Relaxed crystal structures

AgMo6Te6 (C2/m), relaxed in PBE:
{"group": "C2/m", "cell": {"a": 18.822, "b": 4.603, "c": 9.808, "beta": 122.55}, "sites": [["Ag", "2a", 0, 0, 0], ["Mo", "4i", 0.1544, 0, 0.3781], ["Mo", "4i", 0.2868, 0, 0.6826], ["Mo", "4i", 0.3094, 0, 0.4376], ["Te", "4i", 0.1246, 0, 0.6309], ["Te", "4i", 0.1756, 0, 0.1093], ["Te", "4i", 0.4553, 0, 0.7489]]}

CsAgZrTe3 (Cmcm), relaxed in PBE:
{"group": "Cmcm", "cell": {"a": 4.257, "b": 17.402, "c": 11.239}, "sites": [["Cs", "4c", 0, 0.754, 0.25], ["Zr", "4a", 0, 0, 0], ["Ag", "4c", 0, 0.4618, 0.25], ["Te", "8f", 0, 0.3838, 0.0373], ["Te", "4c", 0, 0.0648, 0.25]]}

Cs2AgVTe4 (Fddd), relaxed in PBE:
{"group": "Fddd", "origin": 1, "cell": {"a": 6.325, "b": 15.623, "c": 26.855}, "sites": [["V", "8a", 0, 0, 0], ["Ag", "8b", 0, 0, 0.5], ["Cs", "16g", 0, 0, 0.3188], ["Te", "32h", 0.2178, 0.096, 0.0566]]}

Ag2BaTe2 (Pnma), relaxed in PBE:
{"group": "Pnma", "cell": {"a": 11.09, "b": 4.665, "c": 11.88}, "sites": [["Ba", "4c", 0.2572, 0.25, 0.3064], ["Ag", "4c", 0.0595, 0.25, 0.5835], ["Ag", "4c", 0.0607, 0.25, 0.0479], ["Te", "4c", 0.4775, 0.25, 0.6877], ["Te", "4c", 0.3166, 0.25, 0.0182]]}

Cs2Ag2SnTe4 (P42/mcm), relaxed in PBE:
{"group": "P4_2/mcm", "cell": {"a": 6.959, "c": 15.11}, "sites": [["Cs", "4j", 0.2431, 0.2431, 0.5], ["Sn", "2b", 0, 0, 0.25], ["Ag", "4e", 0, 0.5, 0.25], ["Te", "8o", 0.2356, 0.2356, 0.1473]]}

Cs2Li2ZrTe4 (P42/mcm), relaxed in PBE:
{"group": "P4_2/mcm", "cell": {"a": 6.801, "c": 15.34}, "sites": [["Cs", "4j", 0.257, 0.257, 0.5], ["Zr", "2b", 0, 0, 0.25], ["Li", "4e", 0, 0.5, 0.25], ["Te", "8o", 0.2368, 0.2368, 0.1499]]}

CsAg2VTe4 (Pma2), relaxed in PBE:
{"group": "Pma2", "cell": {"a": 16.108, "b": 6.345, "c": 6.349}, "sites": [["V", "2a", 0, 0, 0], ["Ag", "2a", 0, 0, 0.5021], ["Ag", "2b", 0, 0.5, 0.0008], ["Cs", "2c", 0.25, 0.267, 0.7332], ["Te", "4d", 0.0993, 0.2224, 0.2225], ["Te", "4d", 0.1002, 0.7771, 0.7772]]}
